Relaxed point defects in MoSSe (P-6m2)

Each is one defect in a periodic cell, named by the atoms that it adds and removes. Nearby atoms may have rearranged, and its site needn't be the most stable one. Unless it was free, the lattice is the bulk crystal's, which may come from another functional.

One S vacancy (Mo18S17Se18, charge -2, atomic moments summing to 1.8 μB), relaxed in r2SCAN+rVV10:
53
Lattice="9.7167 0 0 4.8583 8.4149 0 0 0 12.7755" pbc="T T T"
Mo 6.459 1.856 0.017
Mo 4.832 4.671 0.018
Mo 8.089 4.672 0.015
Mo 11.319 4.665 0.015
Mo 9.697 7.475 0.016
Mo 12.936 7.473 0.019
S 4.793 0.931 1.538
S 8.133 0.931 1.538
S 3.195 3.692 1.54
S 6.465 3.737 1.542
S 9.735 3.688 1.537
S 11.32 6.538 1.541
S 4.869 6.586 1.539
S 8.058 6.59 1.537
Se 3.245 1.874 4.696
Se 6.492 1.875 4.694
Se 9.739 1.874 4.698
Se 4.869 4.686 4.693
Se 8.114 4.685 4.695
Se 11.349 4.683 4.701
Se 6.492 7.497 4.699
Se 9.729 7.49 4.7
Se 12.972 7.49 4.701
Mo 0.011 0.005 6.388
Mo 3.25 0.005 6.388
Mo 6.488 0.004 6.383
Mo 1.63 2.809 6.387
Mo 4.867 2.81 6.375
Mo 8.11 2.808 6.376
Mo 3.25 5.615 6.383
Mo 6.488 5.616 6.377
Mo 9.727 5.616 6.384
Se 3.257 1.88 8.069
Se 6.492 1.882 8.061
Se 9.728 1.88 8.07
Se 4.876 4.681 8.063
Se 8.109 4.681 8.062
Se 11.35 4.685 8.068
Se 6.492 7.485 8.071
Se 9.733 7.487 8.069
Se 12.969 7.487 8.069
S 4.853 0.925 11.24
S 8.068 0.922 11.244
S 3.225 3.748 11.239
S 9.7 3.751 11.243
S 4.825 6.532 11.244
S 8.098 6.53 11.243
S 1.602 0.927 11.257
S 6.463 3.736 11.279
S 11.319 6.539 11.262
Mo 3.223 1.868 12.728
Mo 9.691 1.876 12.727
Mo 6.465 7.453 12.726

One S vacancy (Mo18S17Se18, charge -1, atomic moments summing to 0.9 μB), loosely relaxed in r2SCAN+rVV10:
53
Lattice="9.7167 0 0 4.8583 8.4149 0 0 0 12.7755" pbc="T T T"
Mo 6.459 1.865 0.02
Mo 4.836 4.661 0.021
Mo 8.091 4.669 0.016
Mo 11.316 4.658 0.001
Mo 9.688 7.477 0.007
Mo 12.95 7.479 0.016
S 4.783 0.925 1.536
S 8.145 0.946 1.528
S 3.175 3.697 1.543
S 9.745 3.71 1.547
S 11.326 6.542 1.531
S 4.88 6.578 1.528
S 8.069 6.582 1.536
S 6.466 3.734 1.551
Se 3.245 1.875 4.7
Se 6.491 1.876 4.696
Se 9.738 1.875 4.7
Se 4.869 4.686 4.698
Se 8.113 4.686 4.699
Se 11.349 4.685 4.705
Se 6.491 7.497 4.701
Se 9.729 7.49 4.703
Se 12.971 7.49 4.702
Mo 0.01 0.005 6.387
Mo 3.249 0.004 6.387
Mo 6.488 0.004 6.383
Mo 1.629 2.81 6.387
Mo 4.867 2.809 6.377
Mo 8.108 2.808 6.376
Mo 3.249 5.616 6.384
Mo 6.487 5.616 6.378
Mo 9.727 5.616 6.385
Se 3.255 1.88 8.066
Se 6.492 1.88 8.061
Se 9.728 1.88 8.066
Se 4.874 4.681 8.061
Se 8.108 4.68 8.06
Se 11.351 4.685 8.067
Se 6.492 7.486 8.067
Se 9.733 7.489 8.067
Se 12.969 7.489 8.067
S 9.69 3.743 11.227
S 4.83 6.522 11.241
S 8.1 6.519 11.226
S 1.594 0.917 11.251
S 4.823 0.948 11.257
S 8.083 0.938 11.251
S 3.23 3.711 11.251
S 6.46 3.73 11.275
S 11.325 6.548 11.257
Mo 9.73 1.914 12.732
Mo 6.492 7.442 12.716
Mo 3.16 1.851 12.773

One Se vacancy (Mo18S18Se17, charge -1, atomic moments summing to 0.9 μB), relaxed in r2SCAN+rVV10:
53
Lattice="9.7167 0 0 4.8583 8.4149 0 0 0 12.7755" pbc="T T T"
Mo 3.227 1.859 0.007
Mo 6.467 1.86 0.009
Mo 4.846 4.667 0.007
Mo 8.086 4.664 0.009
Mo 11.325 4.665 0.008
Mo 6.468 7.471 0.009
Mo 9.703 7.471 0.01
Mo 12.946 7.475 0.007
S 1.607 0.931 1.54
S 4.85 0.931 1.543
S 8.096 0.932 1.542
S 3.23 3.732 1.539
S 6.468 3.732 1.539
S 9.71 3.727 1.54
S 4.85 6.539 1.54
S 8.088 6.537 1.544
S 11.33 6.538 1.541
Se 3.162 1.884 4.705
Se 6.587 1.888 4.701
Se 8.163 4.626 4.68
Se 11.3 4.633 4.686
Se 4.871 4.681 4.662
Se 9.731 7.497 4.705
Se 6.447 7.557 4.694
Se 13.018 7.556 4.698
Mo 4.872 2.812 6.344
Mo 3.247 5.615 6.345
Mo 6.496 5.612 6.345
Mo 0.024 0.034 6.448
Mo 3.225 0.011 6.369
Mo 6.512 0.017 6.366
Mo 8.208 2.806 6.416
Mo 11.238 2.796 6.405
Mo 9.725 5.6 6.374
Se 3.234 1.901 8.029
Se 6.51 1.895 8.036
Se 4.871 4.675 8.01
Se 11.362 4.667 8.047
Se 9.731 7.497 8.037
Se 9.733 1.863 8.138
Se 8.098 4.67 8.054
Se 6.494 7.464 8.067
Se 12.97 7.473 8.062
S 1.615 0.924 11.247
S 4.85 0.928 11.249
S 8.086 0.928 11.247
S 3.231 3.734 11.249
S 9.708 3.737 11.248
S 4.851 6.541 11.249
S 6.468 3.734 11.251
S 8.09 6.537 11.252
S 11.326 6.54 11.252
Mo 9.707 1.86 12.774

One Mo vacancy (Mo17S18Se18, charge -4), relaxed in r2SCAN+rVV10:
53
Lattice="9.7167 0 0 4.8583 8.4149 0 0 0 12.7755" pbc="T T T"
S 1.597 0.915 1.534
S 4.837 0.914 1.528
S 8.073 0.917 1.532
S 3.218 3.726 1.525
S 6.464 3.726 1.526
S 9.699 3.718 1.527
S 4.839 6.531 1.532
S 8.076 6.527 1.542
S 11.323 6.529 1.538
Se 6.571 7.427 4.622
Se 3.22 1.879 4.725
Se 6.493 1.899 4.713
Se 8.186 4.612 4.686
Se 11.338 4.649 4.667
Se 4.891 4.734 4.712
Se 9.777 7.484 4.714
Se 13.036 7.518 4.722
Se 9.723 1.651 4.883
Mo 6.61 5.609 6.331
Mo 3.283 0.007 6.375
Mo 6.489 0.064 6.402
Mo 4.86 2.838 6.381
Mo 8.088 2.807 6.428
Mo 11.329 2.851 6.423
Mo 9.77 5.579 6.387
Mo 12.903 5.622 6.353
Se 4.9 4.765 8
Se 6.434 7.519 7.953
Se 13.096 7.582 7.978
Se 3.241 1.873 8.054
Se 6.463 1.904 8.093
Se 8.134 4.7 8.086
Se 11.374 4.714 8.112
Se 9.75 7.484 8.057
Se 9.726 1.891 8.151
S 1.596 0.917 11.234
S 4.834 0.913 11.244
S 8.073 0.92 11.235
S 3.222 3.727 11.236
S 6.46 3.73 11.237
S 9.696 3.719 11.227
S 4.839 6.532 11.236
S 8.074 6.536 11.226
S 11.318 6.536 11.225
Mo 3.211 1.847 12.772
Mo 9.691 1.848 12.77
Mo 6.452 1.851 12.769
Mo 4.841 4.663 12.772
Mo 8.083 4.672 12.768
Mo 11.308 4.665 12.764
Mo 6.466 7.457 12.771
Mo 9.69 7.45 12.774
Mo 12.93 7.46 12.77

S in place of one Mo atom (Mo17S19Se18, charge -2), relaxed in r2SCAN+rVV10:
54
Lattice="9.7167 0 0 4.8583 8.4149 0 0 0 12.7755" pbc="T T T"
Mo 9.707 1.871 -0.001
Mo 4.848 4.667 0.004
Mo 11.313 4.662 -0.001
Mo 6.467 7.47 -0.001
Mo 9.711 7.473 0.009
Mo 12.949 7.471 0
S 1.607 0.928 1.535
S 4.854 0.933 1.538
S 8.091 0.931 1.534
S 3.229 3.732 1.531
S 6.476 3.734 1.533
S 9.711 3.723 1.547
S 4.853 6.538 1.536
S 8.092 6.531 1.534
S 11.331 6.536 1.536
Se 9.749 7.474 4.647
Se 3.216 1.879 4.726
Se 6.468 1.9 4.707
Se 9.707 1.891 4.701
Se 4.865 4.695 4.709
Se 8.116 4.666 4.719
Se 11.327 4.678 4.685
Se 6.594 7.49 4.657
Se 12.9 7.497 4.678
Mo 6.402 0.025 6.387
Mo 4.844 2.823 6.387
Mo 8.09 2.804 6.384
Mo 11.306 2.839 6.386
Mo 6.536 5.632 6.389
Mo 9.736 5.63 6.388
Mo 12.895 5.598 6.39
S 4.893 7.585 6.396
Mo 8.208 8.394 6.391
Se 3.216 1.879 8.05
Se 6.47 1.9 8.064
Se 9.706 1.885 8.068
Se 4.866 4.692 8.071
Se 8.116 4.661 8.057
Se 11.327 4.674 8.09
Se 6.596 7.486 8.121
Se 9.752 7.471 8.13
Se 12.899 7.495 8.103
S 1.609 0.928 11.238
S 4.852 0.926 11.241
S 8.093 0.93 11.238
S 3.228 3.735 11.243
S 6.473 3.739 11.239
S 9.712 3.728 11.226
S 4.851 6.538 11.241
S 8.095 6.539 11.243
S 11.329 6.54 11.243
Mo 3.227 1.858 12.773
Mo 6.472 1.865 12.772
Mo 8.106 4.655 12.771

S in place of one Mo atom (Mo17S19Se18, charge +1, atomic moments summing to 0.8 μB), loosely relaxed in r2SCAN+rVV10:
54
Lattice="9.7167 0 0 4.8583 8.4149 0 0 0 12.7755" pbc="T T T"
Mo 3.226 1.86 0.006
Mo 6.466 1.86 0.007
Mo 9.705 1.862 0.004
Mo 4.847 4.667 0.002
Mo 8.087 4.666 0.007
Mo 11.323 4.666 0.002
Mo 6.467 7.472 0.006
Mo 9.706 7.473 0.003
Mo 12.945 7.472 0.004
S 1.608 0.931 1.54
S 4.849 0.928 1.541
S 8.09 0.93 1.54
S 3.229 3.735 1.534
S 6.468 3.734 1.536
S 9.711 3.729 1.542
S 4.85 6.537 1.535
S 8.09 6.54 1.535
S 11.328 6.538 1.533
Se 6.629 7.439 4.59
Se 12.849 7.442 4.602
Se 3.228 1.891 4.705
Se 6.51 1.906 4.728
Se 8.138 4.625 4.708
Se 4.866 4.669 4.672
Se 11.325 4.661 4.676
Se 9.754 7.462 4.662
Se 9.738 1.745 5.003
S 4.866 7.554 6.227
Mo 6.429 0.028 6.37
Mo 4.845 2.816 6.384
Mo 11.346 2.865 6.413
Mo 6.518 5.611 6.352
Mo 9.739 5.611 6.389
Mo 12.912 5.576 6.362
Mo 8.175 8.409 6.355
Mo 8.099 2.848 6.477
Se 12.938 7.523 8.017
Se 6.527 7.562 8.012
Se 3.242 1.871 8.059
Se 6.456 1.883 8.091
Se 4.871 4.698 8.057
Se 8.088 4.748 8.093
Se 11.346 4.704 8.118
Se 9.742 7.482 8.078
Se 9.698 1.98 8.163
S 1.611 0.928 11.247
S 4.848 0.929 11.248
S 8.086 0.929 11.247
S 3.23 3.732 11.245
S 6.47 3.734 11.247
S 9.704 3.734 11.248
S 4.85 6.54 11.243
S 8.088 6.543 11.247
S 11.329 6.543 11.244

S in place of one Mo atom (Mo17S19Se18, charge -1, atomic moments summing to 0.8 μB), relaxed in r2SCAN+rVV10:
54
Lattice="9.7167 0 0 4.8583 8.4149 0 0 0 12.7755" pbc="T T T"
Mo 3.228 1.859 0
Mo 6.468 1.861 -0.001
Mo 9.707 1.864 0.001
Mo 4.85 4.667 0
Mo 8.094 4.662 0
Mo 11.323 4.663 0
Mo 6.468 7.47 0
Mo 9.708 7.47 0.002
Mo 12.948 7.47 0
S 1.61 0.928 1.537
S 4.852 0.928 1.537
S 8.09 0.928 1.536
S 3.232 3.732 1.535
S 6.472 3.732 1.535
S 9.711 3.728 1.541
S 4.852 6.537 1.536
S 8.091 6.535 1.535
S 11.33 6.536 1.535
Se 3.223 1.885 4.718
Se 6.478 1.898 4.709
Se 9.711 1.895 4.716
Se 4.866 4.693 4.709
Se 8.113 4.674 4.711
Se 11.333 4.682 4.681
Se 6.58 7.484 4.655
Se 9.74 7.477 4.674
Se 12.901 7.492 4.676
Mo 6.42 0.027 6.388
Mo 4.848 2.821 6.387
Mo 8.105 2.818 6.384
Mo 11.31 2.843 6.383
Mo 6.533 5.628 6.39
Mo 9.738 5.615 6.387
Mo 12.901 5.598 6.39
S 4.889 7.578 6.399
Mo 8.175 8.414 6.389
Se 9.711 1.883 8.042
Se 3.221 1.885 8.054
Se 6.479 1.897 8.063
Se 4.867 4.689 8.071
Se 8.116 4.669 8.062
Se 11.332 4.675 8.092
Se 6.589 7.477 8.127
Se 9.743 7.474 8.102
Se 12.896 7.485 8.11
S 1.61 0.929 11.239
S 4.85 0.927 11.24
S 8.091 0.929 11.239
S 3.231 3.733 11.241
S 6.472 3.735 11.24
S 9.71 3.729 11.233
S 4.851 6.538 11.24
S 8.092 6.537 11.243
S 11.329 6.538 11.241
